Relaxed crystal structures

Zn2AuAlTe4 (Pmn21), relaxed in r2SCAN+rVV10:
{"group": "Pmn2_1", "cell": {"a": 8.668, "b": 7.459, "c": 7.151}, "sites": [["Au", "2a", 0, 0.1564, 0], ["Zn", "4b", 0.2493, 0.3356, 0.5098], ["Al", "2a", 0, 0.8259, 0.5117], ["Te", "2a", 0, 0.1616, 0.6229], ["Te", "2a", 0, 0.8175, 0.1436], ["Te", "4b", 0.253, 0.3337, 0.1399]]}

Zn2AuGaTe4 (I-42m), relaxed in r2SCAN+rVV10:
{"group": "I-42m", "cell": {"a": 6.162, "c": 12.135}, "sites": [["Au", "2b", 0, 0, 0.5], ["Zn", "4d", 0, 0.5, 0.25], ["Ga", "2a", 0, 0, 0], ["Te", "8i", 0.2439, 0.2439, 0.1273]]}

Cd2AuGaTe4 (I-42m), relaxed in r2SCAN:
{"group": "I-42m", "cell": {"a": 6.402, "c": 12.688}, "sites": [["Au", "2b", 0, 0, 0.5], ["Cd", "4d", 0, 0.5, 0.25], ["Ga", "2a", 0, 0, 0], ["Te", "8i", 0.2427, 0.2427, 0.1168]]}

AuZn2AlPo4 (I-42m), relaxed in r2SCAN+rVV10:
{"group": "I-42m", "cell": {"a": 6.385, "c": 12.563}, "sites": [["Au", "2b", 0, 0, 0.5], ["Zn", "4d", 0, 0.5, 0.25], ["Al", "2a", 0, 0, 0], ["Po", "8i", 0.2447, 0.2447, 0.1273]]}

Cd2AuGaTe4 (I-4), relaxed in r2SCAN+rVV10:
{"group": "I-4", "cell": {"a": 6.368, "c": 12.642}, "sites": [["Cd", "2a", 0, 0, 0], ["Ga", "2b", 0, 0, 0.5], ["Cd", "2c", 0, 0.5, 0.25], ["Au", "2d", 0, 0.5, 0.75], ["Te", "8g", 0.2695, 0.2572, 0.1231]]}

Cd2AuInTe4 (I-42m), relaxed in r2SCAN+rVV10:
{"group": "I-42m", "cell": {"a": 6.467, "c": 12.896}, "sites": [["Au", "2b", 0, 0, 0.5], ["Cd", "4d", 0, 0.5, 0.25], ["In", "2a", 0, 0, 0], ["Te", "8i", 0.2549, 0.2549, 0.122]]}

Zn2AuInTe4 (I-4), relaxed in r2SCAN+rVV10:
{"group": "I-4", "cell": {"a": 6.249, "c": 12.431}, "sites": [["Zn", "2a", 0, 0, 0], ["In", "2b", 0, 0, 0.5], ["Zn", "2c", 0, 0.5, 0.25], ["Au", "2d", 0, 0.5, 0.75], ["Te", "8g", 0.2325, 0.2445, 0.1285]]}
